Relaxed structures from a DFT study of an adlayer of N(CH3)2 on Al/Ni-terminated NiAl(110)

They can include metastable forms and reference structures, such as a clean host or a free molecule. Learned potentials proposed many of the starting structures, and made any amorphous part.

A slab (Al32C12H36N6Ni32), relaxed in rev-vdW-DF2 with the first 32 atoms held:
118
Lattice="9.9787 0 0 -3.3262 9.408 0 0 0 25" pbc="T T F"
Ni 0 0 6
Al 2.495 0 6
Ni 4.989 0 6
Al 7.484 0 6
Al -0.832 2.352 6
Ni 1.663 2.352 6
Al 4.158 2.352 6
Ni 6.652 2.352 6
Ni -1.663 4.704 6
Al 0.832 4.704 6
Ni 3.326 4.704 6
Al 5.821 4.704 6
Al -2.495 7.056 6
Ni 0 7.056 6
Al 2.495 7.056 6
Ni 4.989 7.056 6
Al 0.832 1.176 8.037
Ni 3.326 1.176 8.037
Al 5.821 1.176 8.037
Ni 8.316 1.176 8.037
Ni 0 3.528 8.037
Al 2.495 3.528 8.037
Ni 4.989 3.528 8.037
Al 7.484 3.528 8.037
Al -0.832 5.88 8.037
Ni 1.663 5.88 8.037
Al 4.158 5.88 8.037
Ni 6.653 5.88 8.037
Ni -1.663 8.232 8.037
Al 0.832 8.232 8.037
Ni 3.326 8.232 8.037
Al 5.821 8.232 8.037
Ni 0.066 0.014 10.014
Ni 5.007 0.009 10.006
Al 9.142 2.349 10.046
Al 4.183 2.369 9.997
Al 0.806 4.698 10.021
Al 5.821 4.692 10.025
Ni 8.316 4.698 10.042
Ni 4.945 7 10.029
Al -2.474 7.061 10.037
Al 4.156 9.405 9.964
Al 2.527 0.03 10.11
Ni 6.659 2.345 10.066
Ni 3.271 4.712 10.136
Al 2.475 7.047 10.077
Ni -0.045 7.06 10.062
Ni 1.715 2.377 10.215
Ni 8.304 1.031 11.868
Ni -0.058 3.577 11.945
Ni 4.913 3.569 11.89
Ni 1.479 5.827 11.942
Ni 6.715 5.845 11.903
Ni 3.377 8.382 11.921
Ni 3.749 1.248 11.973
Ni -1.619 8.179 12.035
Al 5.822 8.163 11.959
Al 0.754 1.168 12.134
Al 0.897 8.214 12.056
Al 7.442 3.446 12.208
Al 4.145 5.911 12.216
Al 2.495 3.536 12.509
Al -0.906 5.931 12.895
Al 6.047 0.787 13.412
N 1.328 0.081 13.622
H 3.183 1.139 13.789
N 6.827 2.575 13.879
H 0.125 3.032 13.859
H 5.26 4.034 13.924
N 4.052 6.268 14.035
H 1.996 5.866 14.19
H 6.072 8.744 14.16
H 6.098 6.137 14.335
C 2.516 0.459 14.376
N 2.126 3.464 14.358
H 8.536 1.511 14.546
C 5.654 3.192 14.53
H 2.447 7.537 14.592
C -2.915 8.916 14.608
H 4.832 2.478 14.657
C 0.768 3.227 14.748
C 2.776 6.494 14.669
H -0.227 8.999 14.687
N -0.964 6.107 14.78
C 7.886 2.33 14.883
C 5.181 6.29 14.925
H 8.494 3.22 15.025
H 0.664 7.437 15.028
H -2.524 7.956 14.976
H 7.36 4.862 15.123
H 4.406 8.737 15.078
N 5.871 0.259 15.241
H 2.222 1.027 15.275
H 0.334 4.102 15.268
H 0.661 2.346 15.421
H 3.817 4.166 15.418
H 0.263 0.197 15.464
H 5.904 3.572 15.532
H 5.301 7.227 15.486
C 2.86 3.678 15.584
C -0.046 6.849 15.615
C -1.898 5.464 15.674
H 5.12 5.501 15.7
H 2.81 6.23 15.737
H 7.442 2.062 15.849
C 3.696 9.041 15.852
H 4.081 1.137 15.973
H 3.029 2.736 16.146
C 4.988 0.642 16.319
H 2.278 4.323 16.272
H 0.535 6.175 16.282
H 7.519 6.209 16.279
H -0.595 7.544 16.288
H -1.381 4.81 16.411
H 3.418 8.147 16.444
H 7.552 0.307 16.561
H 1.356 9.17 16.925
H 5.488 1.344 17.029

A slab (Al32C12H36N6Ni32), relaxed in rev-vdW-DF2 with the first 32 atoms held:
118
Lattice="9.9787 0 0 -3.3262 9.408 0 0 0 25" pbc="T T F"
Ni 0 0 6
Al 2.495 0 6
Ni 4.989 0 6
Al 7.484 0 6
Al -0.832 2.352 6
Ni 1.663 2.352 6
Al 4.158 2.352 6
Ni 6.652 2.352 6
Ni -1.663 4.704 6
Al 0.832 4.704 6
Ni 3.326 4.704 6
Al 5.821 4.704 6
Al -2.495 7.056 6
Ni 0 7.056 6
Al 2.495 7.056 6
Ni 4.989 7.056 6
Al 0.832 1.176 8.037
Ni 3.326 1.176 8.037
Al 5.821 1.176 8.037
Ni 8.316 1.176 8.037
Ni 0 3.528 8.037
Al 2.495 3.528 8.037
Ni 4.989 3.528 8.037
Al 7.484 3.528 8.037
Al -0.832 5.88 8.037
Ni 1.663 5.88 8.037
Al 4.158 5.88 8.037
Ni 6.653 5.88 8.037
Ni -1.663 8.232 8.037
Al 0.832 8.232 8.037
Ni 3.326 8.232 8.037
Al 5.821 8.232 8.037
Ni 0.067 0.013 10.014
Ni 5.008 0.008 10.006
Al 9.142 2.348 10.047
Al 4.184 2.367 9.997
Al 0.807 4.696 10.021
Al 5.822 4.691 10.027
Ni 8.316 4.697 10.041
Ni 4.947 6.999 10.029
Al -2.473 7.059 10.038
Al 4.156 9.404 9.965
Al 2.528 0.029 10.11
Ni 6.659 2.344 10.067
Ni 3.272 4.71 10.136
Al 2.476 7.045 10.077
Ni -0.044 7.059 10.062
Ni 1.715 2.375 10.215
Ni 8.304 1.03 11.868
Ni -0.057 3.576 11.946
Ni 4.912 3.563 11.891
Ni 1.481 5.824 11.942
Ni 6.719 5.843 11.904
Ni 3.378 8.379 11.92
Ni 3.747 1.246 11.973
Ni -1.617 8.178 12.035
Al 5.823 8.161 11.959
Al 0.755 1.166 12.136
Al 0.899 8.213 12.055
Al 7.443 3.444 12.212
Al 4.148 5.906 12.213
Al 2.494 3.531 12.512
Al -0.901 5.931 12.897
Al 6.041 0.785 13.408
N 1.329 0.076 13.623
H 3.184 1.134 13.792
N 6.827 2.571 13.882
H 0.118 3.032 13.862
H 5.24 4.008 13.917
N 4.048 6.252 14.033
H 1.99 5.851 14.182
H 6.073 8.737 14.16
H 6.092 6.113 14.336
C 2.517 0.453 14.377
N 2.122 3.455 14.36
H 8.535 1.503 14.549
C 5.657 3.187 14.537
H 2.441 7.522 14.582
C -2.914 8.908 14.609
H 4.849 2.465 14.698
C 2.769 6.478 14.663
H -0.225 8.993 14.685
C 0.763 3.222 14.75
N -0.956 6.109 14.781
C 7.882 2.318 14.889
C 5.176 6.276 14.925
H 8.488 3.208 15.042
H 0.67 7.439 15.042
H -2.522 7.948 14.974
H 4.397 8.718 15.049
H 7.37 4.86 15.114
N 5.869 0.245 15.235
H 2.223 1.019 15.278
H 0.333 4.097 15.274
H 0.653 2.34 15.421
H 3.815 4.151 15.422
H 0.264 0.186 15.466
H 5.918 3.597 15.524
H 5.301 7.217 15.478
C 2.857 3.664 15.587
C -0.043 6.85 15.623
C -1.894 5.463 15.67
H 5.11 5.494 15.706
H 2.799 6.216 15.731
C 3.697 9.021 15.833
H 7.434 2.042 15.85
H 4.082 1.113 15.992
H 3.027 2.72 16.145
C 4.996 0.622 16.325
H 2.277 4.306 16.277
H 0.534 6.174 16.292
H 7.517 6.206 16.273
H -0.596 7.543 16.294
H -1.379 4.81 16.41
H 3.422 8.126 16.423
H 7.564 0.281 16.539
H 1.374 9.144 16.93
H 5.499 1.322 17.033

A slab (Al32C12H36N6Ni32), relaxed in rev-vdW-DF2 with the first 32 atoms held:
118
Lattice="9.9787 0 0 -3.3262 9.408 0 0 0 25" pbc="T T F"
Ni 0 0 6
Al 2.495 0 6
Ni 4.989 0 6
Al 7.484 0 6
Al -0.832 2.352 6
Ni 1.663 2.352 6
Al 4.158 2.352 6
Ni 6.652 2.352 6
Ni -1.663 4.704 6
Al 0.832 4.704 6
Ni 3.326 4.704 6
Al 5.821 4.704 6
Al -2.495 7.056 6
Ni 0 7.056 6
Al 2.495 7.056 6
Ni 4.989 7.056 6
Al 0.832 1.176 8.037
Ni 3.326 1.176 8.037
Al 5.821 1.176 8.037
Ni 8.316 1.176 8.037
Ni 0 3.528 8.037
Al 2.495 3.528 8.037
Ni 4.989 3.528 8.037
Al 7.484 3.528 8.037
Al -0.832 5.88 8.037
Ni 1.663 5.88 8.037
Al 4.158 5.88 8.037
Ni 6.653 5.88 8.037
Ni -1.663 8.232 8.037
Al 0.832 8.232 8.037
Ni 3.326 8.232 8.037
Al 5.821 8.232 8.037
Ni 0.059 0.003 10.013
Ni 5.011 0.027 10.033
Al -0.817 2.352 10.04
Al 4.206 2.379 9.994
Al 0.807 4.698 10.015
Al 5.82 4.693 10.027
Ni 8.311 4.688 10.032
Al 4.15 9.403 9.978
Ni 6.676 2.341 10.073
Al -2.474 7.044 10.052
Ni -0.042 7.049 10.051
Al 2.475 7.048 10.092
Ni 4.935 7.006 10.057
Al -0.82 9.406 10.058
Ni 1.717 2.384 10.175
Ni 3.273 4.714 10.172
Ni 3.488 1.243 11.843
Ni 8.42 1.009 11.863
Ni 4.921 3.599 11.903
Ni 6.706 5.815 11.929
Ni -0.05 3.588 11.95
Ni 1.406 5.825 11.96
Al 5.864 8.146 11.985
Ni -1.59 8.169 12.043
Al 0.922 8.23 12.037
Ni 3.388 8.393 11.969
Al 0.823 1.185 12.158
Al 7.472 3.383 12.219
Al 4.129 5.915 12.255
Al 2.455 3.591 12.517
Al -0.977 5.887 12.991
N 1.465 0.104 13.631
H 3.347 1.163 13.672
H 4.887 2.728 13.677
Al 6.999 0.506 13.82
N 6.981 2.48 13.946
H 0.232 3.034 13.999
N 4.013 6.258 14.072
H 1.95 5.968 14.242
C 2.722 0.456 14.28
H 6.218 8.914 14.321
C 5.701 3.01 14.403
N 2.24 3.46 14.388
H 6.074 6.388 14.377
H 5.713 4.103 14.489
H -0.013 8.973 14.505
C -2.723 8.979 14.682
C 2.772 6.497 14.755
H 2.537 7.57 14.79
H 8.749 1.848 14.944
C 0.91 3.211 14.858
H 8.516 3.595 14.912
N -1.058 6.103 14.881
C 5.133 6.496 14.939
C 7.993 2.645 15.016
H 0.644 7.336 14.97
H -2.397 7.975 14.987
H 2.54 1.003 15.224
H 3.973 4.202 15.328
H 5.42 2.572 15.371
H 0.502 4.073 15.425
H 7.178 5.02 15.418
H 5.102 7.502 15.383
H 4.709 0.347 15.479
H 0.851 2.321 15.525
N 6.8 0.133 15.641
H 0.615 0.243 15.562
C 3.076 3.627 15.553
C -0.071 6.846 15.631
H 5.142 5.788 15.797
H 2.816 6.147 15.802
C 7.98 5.605 15.865
H 7.525 2.587 16.009
H 3.371 2.658 16.013
C 5.48 0.169 16.234
H 2.526 4.172 16.344
H 0.498 6.193 16.328
H -0.548 7.628 16.262
H 7.515 6.441 16.432
H 5.468 9.379 16.359
H -1.491 4.97 16.624
C 4.432 9.375 16.711
H 1.899 8.63 16.758
H 5.394 0.979 16.994
H 4.268 8.428 17.269
H 7.667 0.787 17.46

A slab (Al32C12H36N6Ni32), relaxed in rev-vdW-DF2 with the first 32 atoms held:
118
Lattice="9.9787 0 0 -3.3262 9.408 0 0 0 25" pbc="T T F"
Ni 0 0 6
Al 2.495 0 6
Ni 4.989 0 6
Al 7.484 0 6
Al -0.832 2.352 6
Ni 1.663 2.352 6
Al 4.158 2.352 6
Ni 6.652 2.352 6
Ni -1.663 4.704 6
Al 0.832 4.704 6
Ni 3.326 4.704 6
Al 5.821 4.704 6
Al -2.495 7.056 6
Ni 0 7.056 6
Al 2.495 7.056 6
Ni 4.989 7.056 6
Al 0.832 1.176 8.037
Ni 3.326 1.176 8.037
Al 5.821 1.176 8.037
Ni 8.316 1.176 8.037
Ni 0 3.528 8.037
Al 2.495 3.528 8.037
Ni 4.989 3.528 8.037
Al 7.484 3.528 8.037
Al -0.832 5.88 8.037
Ni 1.663 5.88 8.037
Al 4.158 5.88 8.037
Ni 6.653 5.88 8.037
Ni -1.663 8.232 8.037
Al 0.832 8.232 8.037
Ni 3.326 8.232 8.037
Al 5.821 8.232 8.037
Ni 0.067 0.014 10.013
Ni 5.007 0.008 10.006
Al 9.142 2.348 10.046
Al 4.184 2.368 9.997
Al 0.807 4.697 10.021
Al 5.822 4.692 10.026
Ni 8.316 4.697 10.041
Ni 4.946 6.999 10.029
Al -2.474 7.06 10.037
Al 4.156 9.404 9.964
Al 2.528 0.029 10.11
Ni 6.659 2.344 10.067
Ni 3.272 4.711 10.136
Al 2.475 7.046 10.076
Ni -0.045 7.059 10.062
Ni 1.715 2.376 10.215
Ni 8.305 1.03 11.868
Ni -0.056 3.576 11.945
Ni 4.914 3.566 11.89
Ni 1.481 5.826 11.942
Ni 6.717 5.845 11.903
Ni 3.377 8.38 11.921
Ni 3.751 1.247 11.973
Ni -1.619 8.178 12.035
Al 5.822 8.162 11.959
Al 0.754 1.167 12.135
Al 0.898 8.212 12.055
Al 7.444 3.446 12.209
Al 4.147 5.909 12.216
Al 2.496 3.534 12.509
Al -0.904 5.93 12.895
Al 6.047 0.789 13.407
N 1.33 0.079 13.622
H 3.184 1.139 13.789
N 6.829 2.576 13.879
H 0.124 3.031 13.86
H 5.257 4.029 13.92
N 4.053 6.262 14.036
H 1.997 5.859 14.191
H 6.075 8.74 14.161
H 6.099 6.129 14.338
C 2.518 0.458 14.375
N 2.126 3.46 14.358
H 8.536 1.509 14.548
C 5.656 3.192 14.53
H 2.447 7.531 14.589
C -2.912 8.913 14.609
H 4.838 2.476 14.666
C 0.768 3.224 14.749
C 2.776 6.488 14.669
H -0.223 8.998 14.684
N -0.959 6.107 14.78
C 7.886 2.327 14.885
C 5.182 6.286 14.927
H 8.494 3.217 15.031
H 0.668 7.438 15.029
H -2.52 7.953 14.975
H 7.366 4.861 15.123
H 4.403 8.731 15.065
N 5.872 0.256 15.236
H 2.225 1.024 15.276
H 0.335 4.099 15.27
H 0.66 2.343 15.421
H 3.817 4.161 15.419
H 0.265 0.193 15.465
H 5.909 3.58 15.529
H 5.302 7.224 15.485
C 2.861 3.673 15.585
C -0.043 6.85 15.615
C -1.893 5.464 15.674
H 5.119 5.499 15.704
H 2.81 6.226 15.737
H 7.44 2.057 15.849
C 3.697 9.035 15.842
H 4.084 1.133 15.976
H 3.03 2.73 16.145
C 4.992 0.637 16.318
H 2.279 4.317 16.273
H 0.539 6.177 16.283
H 7.523 6.209 16.279
H -0.592 7.545 16.287
H -1.375 4.811 16.412
H 3.42 8.142 16.435
H 7.558 0.299 16.55
H 1.362 9.163 16.922
H 5.494 1.337 17.028

A slab (Al32C14H42N7Ni32), relaxed in rev-vdW-DF2 with the first 32 atoms held:
127
Lattice="9.9787 0 0 -3.3262 9.408 0 0 0 25" pbc="T T F"
Ni 0 0 6
Al 2.495 0 6
Ni 4.989 0 6
Al 7.484 0 6
Al -0.832 2.352 6
Ni 1.663 2.352 6
Al 4.158 2.352 6
Ni 6.652 2.352 6
Ni -1.663 4.704 6
Al 0.832 4.704 6
Ni 3.326 4.704 6
Al 5.821 4.704 6
Al -2.495 7.056 6
Ni 0 7.056 6
Al 2.495 7.056 6
Ni 4.989 7.056 6
Al 0.832 1.176 8.037
Ni 3.326 1.176 8.037
Al 5.821 1.176 8.037
Ni 8.316 1.176 8.037
Ni 0 3.528 8.037
Al 2.495 3.528 8.037
Ni 4.989 3.528 8.037
Al 7.484 3.528 8.037
Al -0.832 5.88 8.037
Ni 1.663 5.88 8.037
Al 4.158 5.88 8.037
Ni 6.653 5.88 8.037
Ni -1.663 8.232 8.037
Al 0.832 8.232 8.037
Ni 3.326 8.232 8.037
Al 5.821 8.232 8.037
Al 2.536 0.031 9.992
Al 4.17 2.341 10.018
Ni 6.619 2.333 10.029
Al 9.136 2.316 9.953
Ni -1.633 4.658 10.017
Ni 3.298 4.657 10.012
Ni 0.005 7.092 10.036
Ni 5.014 7.068 10.048
Ni -3.286 9.402 10.034
Al 4.152 9.391 10.05
Ni 5.048 0.007 10.097
Ni 1.652 2.366 10.1
Al 5.871 4.726 10.07
Al 7.509 6.978 10.074
Al 2.476 7.059 10.136
Al 0.806 4.762 10.198
Ni -1.688 8.41 11.833
Ni 3.366 1.164 11.931
Ni 8.304 1.215 11.887
Ni -0.085 3.205 11.888
Ni 4.992 3.51 11.937
Al 4.166 5.811 11.916
Al 5.877 8.281 12.023
Al 2.558 3.481 12.142
Al 7.478 3.538 12.073
Ni 3.423 8.289 12.105
Al 0.884 8.28 12.194
Ni 1.78 5.983 12.285
H -1.332 6.203 12.391
Al 5.831 1.27 12.606
Al 0.943 1.116 12.713
C -1.151 6.758 13.325
H -1.825 7.713 13.391
H -0.225 4.813 13.467
H 0.208 3.056 13.626
N 0.26 7.023 13.551
N 1.868 4.44 13.669
N 4.914 8.092 13.682
C 0.476 4.117 13.933
H 8.412 0.766 14.027
Ni 6.25 3.986 14.003
H 5.118 5.977 13.982
H -1.624 6.17 14.128
H 3.531 1.67 14.409
C 4.986 6.926 14.547
H -0.784 9.059 14.484
N 1.095 1.135 14.641
H 1.065 9.006 14.614
C 5.1 9.217 14.588
H 4.547 3.06 14.737
H 3.691 4.668 14.668
N 5.605 1.245 14.753
C 2.638 4.492 14.908
H 2.746 8.586 14.89
C 4.377 2.014 15.031
H 0.258 4.079 15.005
C 0.564 6.877 14.974
H 1.637 6.976 15.146
H 6.063 9.118 15.096
C 1.862 0.067 15.233
H 4.086 6.828 15.181
H 5.865 7.003 15.217
C 1.961 9.293 15.167
H -0.575 2.253 15.337
H 0.259 5.893 15.345
H 2.553 3.536 15.45
H 4.331 9.231 15.366
H 2.308 5.286 15.594
H 0.034 7.608 15.605
H -2.106 8.644 15.622
C 0.336 1.749 15.706
Al 6.852 2.336 15.706
H -1.387 4.742 15.809
N 6.554 4.209 16.005
H 7.485 6.132 15.956
H 2.463 0.409 16.1
H 4.098 1.943 16.103
H 1.726 9.226 16.245
H 0.919 2.504 16.28
C 7.68 5.1 16.299
H 0 1.001 16.45
H 4.561 3.958 16.746
H 5.182 5.623 16.844
C 5.458 4.558 16.931
H 3.517 8.95 17.108
N 7.371 1.601 17.299
H 7.873 5.173 17.387
C 7.414 0.219 17.749
H 5.13 9.241 17.806
H 8.113 3.457 18.02
H 5.775 4.382 17.977
C 8.074 2.401 18.294
H 9.12 2.053 18.432
H 6.99 0.14 18.77
H 7.58 2.324 19.283

A slab (Al32C14H42N7Ni32), relaxed in rev-vdW-DF2 with the first 32 atoms held:
127
Lattice="9.9787 0 0 -3.3262 9.408 0 0 0 25" pbc="T T F"
Ni 0 0 6
Al 2.495 0 6
Ni 4.989 0 6
Al 7.484 0 6
Al -0.832 2.352 6
Ni 1.663 2.352 6
Al 4.158 2.352 6
Ni 6.652 2.352 6
Ni -1.663 4.704 6
Al 0.832 4.704 6
Ni 3.326 4.704 6
Al 5.821 4.704 6
Al -2.495 7.056 6
Ni 0 7.056 6
Al 2.495 7.056 6
Ni 4.989 7.056 6
Al 0.832 1.176 8.037
Ni 3.326 1.176 8.037
Al 5.821 1.176 8.037
Ni 8.316 1.176 8.037
Ni 0 3.528 8.037
Al 2.495 3.528 8.037
Ni 4.989 3.528 8.037
Al 7.484 3.528 8.037
Al -0.832 5.88 8.037
Ni 1.663 5.88 8.037
Al 4.158 5.88 8.037
Ni 6.653 5.88 8.037
Ni -1.663 8.232 8.037
Al 0.832 8.232 8.037
Ni 3.326 8.232 8.037
Al 5.821 8.232 8.037
Ni 6.671 2.413 9.948
Al 2.522 0.003 10.046
Al 7.518 0.014 9.975
Al 4.133 2.345 10.026
Al 9.119 2.303 9.983
Ni 3.382 4.754 10.015
Al 2.49 7.051 9.986
Ni 4.986 7.055 10.04
Ni 1.645 9.397 10.001
Ni 1.607 2.251 10.102
Ni -1.595 4.681 10.113
Al 0.86 4.663 10.099
Al 5.861 4.745 10.094
Ni -3.306 9.363 10.068
Al 7.483 6.985 10.208
Ni -0.04 7.019 10.259
Ni 3.32 8.293 11.789
Al 5.903 1.221 11.862
Ni -0.192 3.233 11.94
Al 2.54 3.507 11.937
Ni 5.063 3.489 11.923
Ni 8.383 1.109 11.97
Ni 2.054 5.87 11.98
Ni -1.802 8.593 11.976
Ni 3.293 1.261 12.115
Al 5.738 8.027 12.144
Al 0.882 8.403 12.116
Ni 6.826 5.256 12.248
Al -0.52 5.655 12.292
Al 0.725 1.302 13.079
Al 7.269 3.097 13.177
Al 4.328 5.393 13.273
H -0.946 7.875 13.318
N 0.966 5.638 13.625
H 3.183 7.999 13.632
N -1.834 5.946 13.683
N 4.078 0.144 13.799
H 6.186 0.595 13.845
H 0.159 3.663 13.773
H -2.719 7.906 13.81
N 5.079 7.111 13.925
C -1.772 7.364 13.922
H 4.796 2.919 14.246
H 1.914 3.805 14.155
C 0.955 4.321 14.229
H 1.18 7.608 14.294
C 4.073 8.086 14.309
H 4.438 9.112 14.254
H 3.092 2.63 14.434
C 5.316 0.469 14.5
C 1.379 6.595 14.635
H 2.166 0.014 14.688
H 8.348 1.26 14.773
H 2.441 6.5 14.833
C 3.941 3.187 14.88
N 3.811 4.622 14.937
H 6.17 5.667 14.94
H -1.431 7.571 14.936
H 6.214 8.962 14.902
C 3.203 0.039 14.967
N 0.638 1.334 15.021
N 7.03 2.825 15.034
H -1.4 4.272 14.951
C -1.523 5.35 15.002
H 5.228 1.387 15.075
C 5.769 6.651 15.148
H 2.215 9.077 15.223
H 0.7 4.373 15.295
H 3.714 7.906 15.336
H -0.624 5.807 15.415
H 6.574 7.291 15.498
C 0.114 0.141 15.633
H 3.332 0.92 15.604
C 7.801 1.752 15.575
H 0.876 6.441 15.609
H 0.154 8.581 15.599
H 7.676 5.551 15.737
H 4.092 2.777 15.892
H 1.865 2.871 15.863
H 5.798 4.298 15.946
H 5.061 6.575 15.977
H 7.174 1.014 16.125
C 1.182 2.08 16.142
H -2.411 8.916 16.079
C 6.477 3.487 16.194
H 8.536 2.131 16.312
C 3.378 5.016 16.269
H 3.361 6.102 16.422
H 9.409 0.353 16.476
H 2.36 4.668 16.529
H 1.736 1.409 16.834
H 0.371 2.533 16.756
H 5.918 2.754 16.816
H 7.282 3.868 16.862
H 4.054 4.596 17.044

A slab (Al32C14H42N7Ni32), relaxed in rev-vdW-DF2 with the first 32 atoms held:
127
Lattice="9.9787 0 0 -3.3262 9.408 0 0 0 25" pbc="T T F"
Ni 0 0 6
Al 2.495 0 6
Ni 4.989 0 6
Al 7.484 0 6
Al -0.832 2.352 6
Ni 1.663 2.352 6
Al 4.158 2.352 6
Ni 6.652 2.352 6
Ni -1.663 4.704 6
Al 0.832 4.704 6
Ni 3.326 4.704 6
Al 5.821 4.704 6
Al -2.495 7.056 6
Ni 0 7.056 6
Al 2.495 7.056 6
Ni 4.989 7.056 6
Al 0.832 1.176 8.037
Ni 3.326 1.176 8.037
Al 5.821 1.176 8.037
Ni 8.316 1.176 8.037
Ni 0 3.528 8.037
Al 2.495 3.528 8.037
Ni 4.989 3.528 8.037
Al 7.484 3.528 8.037
Al -0.832 5.88 8.037
Ni 1.663 5.88 8.037
Al 4.158 5.88 8.037
Ni 6.653 5.88 8.037
Ni -1.663 8.232 8.037
Al 0.832 8.232 8.037
Ni 3.326 8.232 8.037
Al 5.821 8.232 8.037
Ni -0.003 7.075 9.919
Al 2.376 0.044 10.001
Al -0.788 2.339 9.986
Ni 1.699 2.382 10.012
Ni 6.724 2.444 10.014
Ni 3.341 4.726 10.038
Ni 4.978 7.034 9.954
Ni 1.607 9.377 10.005
Ni 6.575 9.36 10.038
Al 4.251 2.36 10.081
Al 7.509 6.962 10.102
Al 2.512 7.05 10.07
Al 7.392 0.003 10.158
Ni 8.32 4.647 10.182
Al 5.801 4.72 10.173
Al 0.826 4.808 10.212
Ni 3.285 1.18 11.923
Ni 8.572 1.2 11.912
Ni 5.927 1.258 11.93
Ni 0.027 3.349 11.922
Al 0.524 8.296 11.881
Al 2.514 3.504 12.021
Al 5.721 8.024 12.005
Ni -1.878 8.337 11.952
Ni -0.682 6.064 12.057
Ni 4.907 3.571 12.227
Ni 6.772 5.744 12.167
Al 7.463 3.325 12.551
H 2.681 7.47 12.637
Al 0.966 1.163 12.915
H 3.3 9.136 12.932
C 3.242 8.09 13.36
N 4.572 7.541 13.531
Al 4.72 5.544 13.735
H 1.885 5.828 13.75
Al 4.596 1.554 13.834
H 0.853 4.395 13.795
N -0.186 6.207 13.978
H 0.854 8.083 14.023
C 0.993 5.394 14.232
H 2.681 8.179 14.294
H 5.322 9.355 14.312
H -0.224 3.027 14.433
Al -1.996 5.708 14.357
N 7.802 3.775 14.497
C 0.039 7.533 14.541
H -0.851 8.172 14.457
H 2.346 3.053 14.615
H 6.31 7.91 14.635
C 5.281 8.282 14.587
N 1.327 1.196 14.798
C -1.061 3.079 15.127
H 7.05 0.979 15.201
H 6.038 2.852 15.243
H 6.05 4.605 15.348
H 1.215 5.285 15.305
H 8.653 2.043 15.38
C 1.893 2.397 15.376
C 6.681 3.713 15.431
N 4.968 0.804 15.489
N 3.926 5.412 15.467
H 2.932 7.292 15.642
H 0.357 7.476 15.592
H 4.821 8.189 15.574
H -2.382 8.718 15.733
C 0.797 0.388 15.892
H 1.165 3.014 15.937
H 4.311 3.356 15.883
C 6.328 0.759 15.995
H 9.701 0.564 16.095
H 2.673 2.144 16.102
H -0.766 3.587 16.061
N -2.135 6.268 16.145
H 3.086 0.185 16.203
C 3.278 6.456 16.246
H 5.765 6.496 16.343
C 4.021 4.283 16.382
H 3.226 9.167 16.403
H 7.036 3.687 16.473
C 4.09 0.392 16.568
H -0.101 5.776 16.561
H 1.306 0.64 16.839
H 6.495 1.473 16.828
H 2.387 6.058 16.77
H 3.047 4.106 16.873
C 6.673 6.532 16.948
H 1.147 8.874 17.042
C -1.018 6.106 17.061
H 3.933 6.86 17.051
H 4.746 4.476 17.201
H 4.036 1.15 17.381
H 6.72 7.521 17.458
H -0.784 7.043 17.615
H -1.252 5.341 17.836
H 6.56 5.778 17.759
